Relaxed crystal structures

ScNb (Pm-3m), relaxed in r2SCAN:
{"group": "Pm-3m", "cell": {"a": 3.486}, "sites": [["Nb", "1a", 0, 0, 0], ["Sc", "1b", 0.5, 0.5, 0.5]]}
